Relaxed structures: amorphous Sn78Zn15Ga7 oxide

A learned potential made each cell by melting and quenching, and DFT then relaxed it at 0 K.

A cell of the glass, with its volume free (Ga2O64Sn28Zn5), relaxed in r2SCAN+rVV10:
99
Lattice="10.751 0 0 0 10.751 0 0 0 10.751" pbc="T T T"
O 10.245 9.612 0.309
O 4.817 0.062 0.373
O 5.506 7.589 0.67
O 6.618 1.981 0.777
Sn 7.484 4.033 0.809
O 7.333 9.686 0.762
O 3.39 2.475 1.124
O 8.058 6.074 1.101
O 3.026 9.086 1.122
O 2.973 5.816 1.19
Sn 2.899 0.443 1.295
Sn 2.039 4.042 1.417
O 5.638 4.801 1.484
Sn 9.969 6.312 1.825
Sn 6.988 7.818 2.004
Sn 6.857 0.448 2.087
O 0.57 7.866 2.065
O 8.451 3.131 2.241
O 0.235 4.484 2.265
Sn 2.538 7.488 2.314
Sn 10.285 9.641 2.332
O 1.147 0.151 2.375
O 8.907 8.095 2.616
O 8.727 0.182 2.886
O 6.101 9.463 2.974
O 3.616 0.593 3.171
Zn 4.236 2.504 3.219
O 2.636 3.723 3.286
Zn 5.247 5.372 3.306
O 4.13 6.923 3.436
O 6.032 1.236 3.693
Sn 9.696 3.533 3.72
O 9.29 5.553 3.681
O 6.704 6.722 3.668
O 2.496 8.856 3.935
O 1.531 6.523 3.968
O 5.311 3.735 4.239
Sn 1.967 0.021 4.282
O 10.592 1.765 4.321
Ga 1.783 4.786 4.499
O 10.674 9.857 4.483
Sn 5.449 10.328 4.742
Sn 9.007 0.611 4.919
O 8.196 2.518 4.868
Zn 0.563 7.977 4.925
Sn 8.137 6.506 4.989
O 2.248 1.744 5.291
O 0.283 4.077 5.303
Sn 3.394 7.402 5.257
O 5.194 8.428 5.606
Sn 6.465 3.149 5.715
O 3.109 5.321 5.651
O 7.378 10.345 5.684
O 3.623 10.411 5.727
O 9.795 7.31 5.846
O 7.589 4.917 6.022
O 5.481 1.365 6.335
Sn 0.637 2.347 6.39
O 1.877 8.085 6.393
O 7.469 7.438 6.69
O 9.677 1.137 6.785
Sn 3.495 1.236 7.005
O 5.359 4.312 7.114
O 3.953 6.91 7.313
O 2.53 3.033 7.439
Zn 6.727 0.075 7.479
O 1.523 0.679 7.526
Sn 5.723 7.867 7.502
O 7.455 2.957 7.602
Sn 3.456 4.817 7.558
Sn 9.294 7.653 7.739
O 10.558 3.326 7.97
Sn 7.115 4.915 8.117
O 1.484 5.695 8.222
Sn 2.121 7.587 8.332
O 9.053 5.795 8.431
Sn 8.99 2.194 8.527
O 0.222 8.536 8.521
O 8.175 9.073 8.503
O 5.434 9.504 8.569
O 4.3 1.588 8.859
O 6.167 6.527 8.922
O 2.683 9.403 9.031
O 7.328 0.828 9.186
Sn 0.936 10.427 9.183
O 9.947 0.706 9.419
Sn 10.69 4.787 9.417
O 3.728 4.459 9.508
Zn 2.777 2.617 9.682
O 3.6 7.199 9.787
O 6.387 4.211 9.886
Ga 5.671 1.414 10.036
O 9.001 3.585 10.063
Sn 8.593 10.115 10.082
Sn 4.357 8.986 10.318
O 1.894 0.87 10.402
O 1.228 3.59 10.416
Sn 4.839 5.713 10.595
O 10.747 6.239 10.737

A cell of the glass, with its volume free (Ga2O65Sn28Zn6), relaxed in r2SCAN+rVV10:
101
Lattice="10.9466 0 0 0 10.9466 0 0 0 10.9466" pbc="T T T"
O 5.147 1.139 0.117
Sn 3.238 1.775 0.091
O 9.222 6.134 0.144
O 3.353 3.822 0.246
Sn 4.633 5.426 0.236
O 7.666 8.158 0.537
O 1.744 0.403 0.577
Sn 5.886 9.009 0.752
Sn 0.154 4.752 1
O 4.952 7.236 1.036
O 1.562 8.249 0.955
Ga 8.834 10.282 0.988
O 10.063 0.795 1.096
Sn 7.535 3.989 1.16
O 9.468 3.554 1.392
Zn 2.537 9.745 1.426
O 7.003 10.646 1.405
O 1.19 2.94 1.737
O 4.432 9.978 1.694
O 1.917 5.361 1.986
Sn 8.798 7.148 1.968
Ga 0.602 1.229 2.094
O 3.675 1.885 2.105
Sn 5.619 1.018 2.183
O 4.689 4.87 2.189
O 7.302 5.763 2.179
O 6.636 2.689 2.323
O 10.522 6.196 2.443
Sn 2.982 3.769 2.524
Zn 1.732 7.2 2.487
O 9.119 9.144 2.508
Sn 5.564 6.456 3.119
O 6.206 8.418 3.165
O 2.479 10.036 3.368
O 3.7 7.353 3.573
O 0.197 0.667 3.725
Sn 4.393 9.442 3.827
O 5.305 0.232 3.971
O 8.659 7.183 4.066
O 0.959 7.915 4.213
O 7.95 0.165 4.36
Sn 8.149 9.147 4.401
O 3.332 3.613 4.488
O 9.811 4.325 4.51
Sn 10.404 6.2 4.544
Sn 0.891 10.027 4.611
O 5.943 5.487 4.756
O 1.418 5.536 4.91
Sn 2.599 7.175 5.366
O 10.01 9.372 5.445
O 7.361 3.067 5.571
O 3.584 8.982 5.611
Sn 5.377 3.882 5.69
O 6.76 8.866 5.84
Sn 7.185 1.049 5.921
O 5.241 1.83 6.002
Sn 1.937 3.953 6.019
Sn 9.336 3.335 6.107
O 0.414 2.709 6.327
O 1.66 10.846 6.294
O 3.745 5.953 6.387
O 10.094 6.483 6.48
O 9.066 1.462 6.768
O 1.54 7.972 6.946
O 3.616 3.53 7.021
Zn 0.003 0.886 7.246
Sn 10.366 8.324 7.175
O 6.021 4.749 7.444
Sn 2.784 9.511 7.487
O 6.757 0.089 7.667
Sn 4.172 1.785 7.743
O 1.408 4.847 7.773
Sn 6.527 9.024 7.822
O 9.021 4.257 7.925
Sn 4.984 6.366 7.908
O 4.571 8.323 7.899
O 8.552 8.783 8.146
O 10.924 9.988 8.053
O 3.981 10.885 8.203
O 5.799 2.343 8.746
Sn 10.651 5.178 8.68
O 6.732 7.135 8.818
Zn 7.092 3.954 8.854
O 10.446 7.16 8.932
O 2.772 2.265 9.182
Zn 2.468 4.283 9.329
O 0.118 1.189 9.354
O 3.775 5.902 9.451
O 2.114 9.194 9.453
Sn 6.631 0.782 9.673
Sn 8.64 7.633 9.796
O 6.105 9.726 9.819
Sn 0.452 10.261 9.972
O 10.71 3.709 10.106
O 8.479 0.313 10.164
Zn 1.722 7.428 10.191
O 1.135 5.639 10.316
O 7.797 2.777 10.351
Sn 9.645 2.046 10.491
O 6.404 4.819 10.619
O 9.952 9.148 10.808

A cell of the glass, with its volume free (Ga4O65Sn27Zn5), relaxed in r2SCAN+rVV10:
101
Lattice="10.8543 0 0 0 10.8543 0 0 0 10.8543" pbc="T T T"
Zn 0.709 5.144 0.089
O 3.668 2.966 0.424
O 6.013 5.036 0.395
Ga 5.894 0.08 0.715
Sn 5.424 7.12 0.724
Sn 2.884 10.196 0.738
O 6.387 2.054 0.815
O 6.356 9.027 0.846
O 0.803 3.294 0.857
O 3.797 8.476 1.41
Sn 5.268 3.552 1.495
O 9 8.768 1.457
O 1.28 8.933 1.538
Sn 2.283 7.119 1.707
O 0.761 5.961 1.833
Sn 2.287 2.509 1.923
O 8.554 5.248 1.889
O 4.071 6.068 2.005
O 4.603 0.165 2.064
Sn 10.541 9.949 2.065
O 1.938 0.492 2.282
O 9.565 0.741 2.387
O 6.247 7.291 2.688
Ga 7.66 8.468 2.746
Zn 10.025 6.157 2.793
O 3.885 3.132 2.977
O 6.127 4.277 3.132
Zn 7.952 4.461 3.507
O 7.212 10.077 3.557
O 1.267 2.485 3.689
Sn 8.266 1.051 3.84
Sn 4.564 7.251 3.825
O 8.945 7.557 3.787
Sn 5.302 0.029 3.896
O 6.381 1.695 3.927
O 9.036 2.898 3.888
O 2.525 7.054 3.978
O 0.171 5.131 4.185
O 0.179 9.991 4.155
Sn 1.631 0.601 4.436
Sn 4.849 4.031 4.619
O 4.55 9.121 4.607
O 3.635 0.766 4.882
Sn 10.66 3.354 4.939
O 5.113 5.963 5.138
O 7.958 5.263 5.301
Sn 1.706 5.824 5.467
O 3.134 4.237 5.581
O 8.686 0.428 5.716
Sn 8.653 7.084 5.697
O 0.397 1.574 5.806
O 0.096 7.147 5.778
O 2.03 9.896 5.864
O 5.908 3.369 6.25
Sn 0.28 9.095 6.206
O 5.854 10.848 6.232
O 6.846 8.074 6.267
O 0.738 4.296 6.473
Sn 3.9 10.129 6.469
O 9.119 3.168 6.643
O 9.201 8.838 6.574
Sn 7.573 10.013 6.911
Zn 5.379 1.746 7.082
Sn 7.545 4.415 7.124
Sn 9.855 1.379 7.25
O 2.754 6.255 7.295
Zn 4.085 4.785 7.39
O 8.726 6.201 7.585
O 4.167 8.523 7.586
O 3.654 0.855 7.669
O 0.019 10.522 7.741
O 5.904 5.551 7.76
Ga 1.316 3.702 8.083
Sn 5.919 7.502 8.058
O 0.851 8.037 8.112
O 8.175 0.819 8.218
O 3.08 3.424 8.497
O 0.212 2.276 8.678
Sn 10.284 6.669 8.724
O 6.949 9.145 8.66
Sn 2.759 7.542 8.905
O 5.663 2.112 8.974
O 0.708 5.157 8.971
O 7.727 3.938 9.12
Ga 0.378 9.636 9.366
Sn 3.705 1.759 9.519
O 9.696 8.517 9.507
O 4.664 7.251 9.684
O 2.191 9.359 9.799
Sn 7.467 1.952 9.862
O 4.421 0.035 10.398
O 7.244 7.027 10.352
O 9.757 5.955 10.489
Sn 8.005 8.973 10.469
O 2.021 1.116 10.595
Sn 10.853 1.814 10.642
O 2.15 6.628 10.574
O 7.585 0.095 10.716
O 9.077 2.644 10.831
Sn 8.019 5.132 10.829
O 10.571 10.688 10.849

A cell of the glass, with its volume free (Ga2O64Sn28Zn5), relaxed in r2SCAN+rVV10:
99
Lattice="10.6885 0 0 0 10.6885 0 0 0 10.6885" pbc="T T T"
Sn 3.277 2.724 0.055
O 6.945 6.175 0.056
Sn 9.302 10.563 0.174
O 9.666 6.281 0.327
O 4.797 1.386 0.597
O 8.382 8.836 0.619
O 2.06 1.093 0.724
O 7.716 1.084 0.738
O 9.614 3.746 0.726
Sn 0.537 4.981 0.763
Sn 6.52 8.172 0.787
O 7.102 3.663 0.903
Sn 5.465 5.055 0.917
O 4.801 6.981 1.214
O 3.626 4.3 1.433
Sn 3.706 10.573 1.453
O 9.986 1.015 1.746
Zn 9.026 7.203 1.897
Sn 8.504 2.546 2.045
O 5.263 9.41 1.967
O 1.363 3.367 2.109
Sn 1.102 1.433 2.527
O 0.771 5.754 2.641
O 7.253 7.646 2.623
O 2.571 8.842 2.596
Sn 4.281 7.841 2.938
O 3.1 0.993 2.996
O 5.859 5.088 2.976
O 10.127 8.292 3.033
Sn 2.626 4.532 3.17
O 8.656 5.471 3.274
O 7.009 2.337 3.474
O 9.766 2.894 3.629
Sn 1.225 7.608 3.621
O 2.962 6.476 3.717
O 8.52 10.606 4.077
Sn 7.046 6.384 4.165
Ga 5.839 3.678 4.317
Sn 10.173 4.732 4.315
O 0.86 0.751 4.359
O 3.971 3.715 4.393
O 5.423 7.705 4.544
O 5.16 0.049 4.725
Zn 2.901 0.426 4.838
O 1.412 4.002 4.752
Sn 9.338 8.979 4.81
Sn 6.994 0.81 4.989
O 0.686 8.835 5.141
Zn 10.179 1.775 5.181
O 0.166 6.35 5.258
O 8.326 7.344 5.516
O 3.129 9.153 5.487
O 6.294 5.121 5.568
O 6.18 2.49 5.874
Sn 5.084 9.134 5.987
O 9.095 4.439 6.144
O 3.031 1.838 6.17
Sn 2.896 3.912 6.169
O 8.521 1.51 6.397
O 6.924 9.887 6.414
O 3.417 5.925 6.607
O 9.448 9.394 6.798
Sn 1.691 8.747 6.866
O 0.182 2.118 6.998
Sn 9.691 6.212 7.022
Sn 7.573 3.18 7.234
O 5.861 7.685 7.286
O 4.485 3.705 7.417
Sn 5.317 5.666 7.45
Sn 4.349 1.63 7.624
O 4.437 10.266 7.639
Sn 9.936 0.431 7.73
O 1.648 4.415 7.69
O 0.689 7.172 7.797
O 1.149 10.349 7.823
Sn 7.574 8.816 7.996
O 7.107 4.963 8.136
O 3.012 8.082 8.221
O 6.191 1.639 8.362
O 8.747 7.265 8.485
Sn 2.476 6.125 8.59
Sn 0.451 3.121 8.681
O 9.961 4.832 8.726
O 2.905 1.772 9.008
O 8.452 10.413 8.961
Ga 4.346 9.044 9.069
O 8.168 2.941 9.204
O 4.371 6.004 9.232
O 10.493 1.353 9.511
O 6.117 8.898 9.621
Zn 1.679 10.665 9.725
Zn 10.585 7.662 9.837
Sn 8.357 4.878 10.04
O 5.04 3.646 10.123
O 1.577 3.737 10.23
Sn 6.467 2.145 10.269
O 1.504 6.416 10.345
O 0.208 9.462 10.4
O 3.302 9.655 10.425

A cell of the glass, with its volume free (Ga2O65Sn28Zn6), relaxed in r2SCAN+rVV10:
101
Lattice="10.8549 0 0 0 10.8549 0 0 0 10.8549" pbc="T T T"
Sn 4.612 8.009 0.055
Zn 2.417 10.323 0.135
Sn 8.916 1.471 0.192
Zn 0.979 3.12 0.186
O 9.628 5.373 0.253
O 3.058 2.719 0.471
O 5.761 4.235 0.763
Sn 8.414 9.096 0.779
Sn 7.728 4.619 0.968
Sn 0.249 6.641 0.999
O 1.363 4.827 1.235
O 5.894 1.038 1.279
O 10.024 8.235 1.414
O 3.928 9.433 1.352
O 8.413 2.853 1.598
O 2.027 7.448 1.56
O 8.657 0.16 1.713
Sn 4.776 2.702 1.72
Sn 3.18 5.779 1.713
O 5.012 6.828 1.73
O 0.306 2.371 1.847
O 1.598 10.562 1.934
O 6.955 8.776 2.033
O 7.879 5.982 2.442
Zn 5.333 10.13 2.455
Ga 0.349 4.04 2.833
O 3.949 4.285 2.756
Zn 2.409 8.951 2.768
Sn 1.783 1.403 2.883
Sn 7.61 1.339 2.976
O 10.788 5.951 2.953
O 3.805 1.432 3.077
Sn 6.335 7.242 3.184
O 6.17 2.758 3.341
O 1.697 3.26 3.849
O 6.303 0.122 3.939
O 9.686 3.893 3.935
O 2.743 6.216 3.908
O 4.962 8.492 3.894
Sn 9.126 5.809 4.108
O 6.003 5.513 4.257
O 8.927 1.365 4.422
Sn 4.096 5 4.727
O 1.792 8.724 4.698
Sn 5.202 1.621 4.819
O 7.834 7.387 4.758
O 1.526 0.91 4.87
O 9.973 9.647 5.142
Sn 1.492 6.822 5.341
O 3.962 3.142 5.438
O 10.341 6.758 5.482
Zn 5.054 9.2 5.549
Sn 8.908 2.885 5.634
O 8.237 4.82 5.709
O 4.257 0.149 5.789
Sn 1.928 2.778 5.81
Sn 0.846 10.202 5.876
O 6.687 2.33 6.04
O 1.854 4.841 6.154
Sn 9.076 8.265 6.194
Sn 6.57 5.746 6.294
O 4.624 6.18 6.305
O 0.02 2.882 6.406
O 1.986 7.016 7.316
O 2.204 9.763 7.322
O 2.738 1.795 7.419
O 7.779 6.995 7.443
O 5.168 9.048 7.421
O 10.735 0.478 7.468
O 8.171 9.604 7.524
O 8.72 2.565 7.65
O 10.574 8.453 7.661
O 6.242 4.468 7.782
Sn 3.936 10.758 7.78
O 10.255 5.188 8.015
Sn 6.711 2.464 8.087
Ga 10.541 2.289 8.171
Sn 1.445 5.26 8.234
O 5.775 0.661 8.285
O 3.337 4.577 8.593
Sn 6.75 8.566 8.586
Sn 9.9 10.043 8.709
Sn 1.593 8.354 8.757
O 1.155 3.365 9.048
Sn 3.161 2.603 9.244
Sn 9.029 6.076 9.224
O 5.121 2.95 9.419
O 5.66 7.027 9.392
Sn 5.201 5.028 9.548
O 3.412 0.597 9.656
O 3.272 8.837 9.669
O 0.865 6.685 9.782
O 8.469 7.925 9.829
O 7.417 5.089 9.906
O 0.642 9.69 9.911
O 10.514 1.742 9.997
O 7.407 2.055 9.96
O 8.645 10.478 10.144
Zn 5.858 0.587 10.262
O 6.152 9.404 10.34
O 3.702 6.046 10.643

A cell of the glass, with its volume free (Ga2O64Sn28Zn5), relaxed in r2SCAN+rVV10:
99
Lattice="10.76 0 0 0 10.76 0 0 0 10.76" pbc="T T T"
Zn 10.54 7.913 0.04
O 4.021 8.523 0.009
O 10.189 5.637 0.116
O 8.406 7.575 0.083
O 4.065 5.604 0.231
Sn 2.751 0.848 0.435
O 8.759 0.817 0.794
O 3.965 2.452 0.759
O 1.586 7.199 0.916
O 5.948 10.214 0.916
Sn 8.848 4.293 1.032
Zn 5.801 5.666 1.117
O 0.986 1.011 1.463
O 9.753 9.046 1.451
Sn 6.923 1.129 1.657
O 2.163 4.156 1.751
O 7.712 5.589 1.995
O 6.075 7.463 2.046
Sn 8.259 7.571 2.037
Sn 4.506 8.751 1.955
O 3.396 10.493 2.041
O 7.729 3.003 2.15
Sn 0.851 5.804 2.113
O 10.434 4.103 2.292
Sn 9.917 10.754 2.342
Zn 3.968 3.462 2.546
Sn 1.063 2.644 2.762
O 10.023 6.816 2.769
O 5.253 4.783 2.939
O 5.577 1.895 2.994
O 7.907 0.061 3.139
O 3.452 7.444 3.08
O 10.163 1.647 3.392
O 2.933 2.111 3.46
O 5.281 9.611 3.622
Sn 4.184 0.588 3.837
Sn 6.736 3.707 3.791
Zn 5.845 6.636 3.879
O 7.997 8.235 3.926
O 0.143 9.721 3.907
O 1.347 5.933 4.18
Zn 10.049 7.984 4.314
O 0.895 3.178 4.688
O 7.222 5.469 4.675
Sn 7.015 9.843 4.717
Sn 2.906 6.978 4.922
O 7.909 2.538 4.954
Ga 9.828 2.426 5.073
O 5.6 0.525 5.378
O 3.009 10.66 5.354
O 4.806 7.204 5.461
O 5.552 3.405 5.634
Sn 1.022 10.268 5.624
O 9.631 4.251 5.683
Sn 0.851 4.727 5.87
O 9.793 6.941 5.897
O 1.682 8.216 5.944
O 2.942 4.989 5.975
O 0.027 1.211 6.14
O 8.065 0.295 6.171
Sn 8.347 5.653 6.294
Sn 6.735 1.834 6.454
O 7.04 8.681 6.458
O 10.242 9.417 6.638
Sn 4.033 3.588 6.914
O 2.655 2.167 7.043
Sn 5.369 7.639 7.348
Sn 3.676 0.371 7.367
O 0.8 5.86 7.518
O 6.719 6.059 7.483
Sn 0.225 7.745 7.454
Sn 8.49 9.739 7.627
O 5.12 1.762 7.668
O 0.352 3.416 7.702
O 1.752 10.54 7.669
O 4.816 9.575 7.771
Sn 0.818 1.546 8.048
O 7.555 2.747 8.112
O 3.683 6.952 8.177
O 8.995 5.37 8.273
O 9.11 8.016 8.442
O 9.867 0.572 8.685
O 4.532 3.993 8.844
O 7.28 10.621 9.008
Sn 10.682 4.701 9.139
O 6.239 7.966 9.202
Ga 6.268 3.47 9.331
Sn 7.742 6.615 9.28
O 1.055 7.987 9.277
O 3.84 0.255 9.629
Sn 8.443 1.515 9.679
O 1.834 5.112 9.68
O 1.853 2.161 9.815
Sn 5.483 9.776 9.761
Sn 2.813 7.021 9.984
O 9.521 3.201 10.195
O 7.004 4.925 10.283
Sn 3.123 3.883 10.443
O 6.657 2.094 10.544
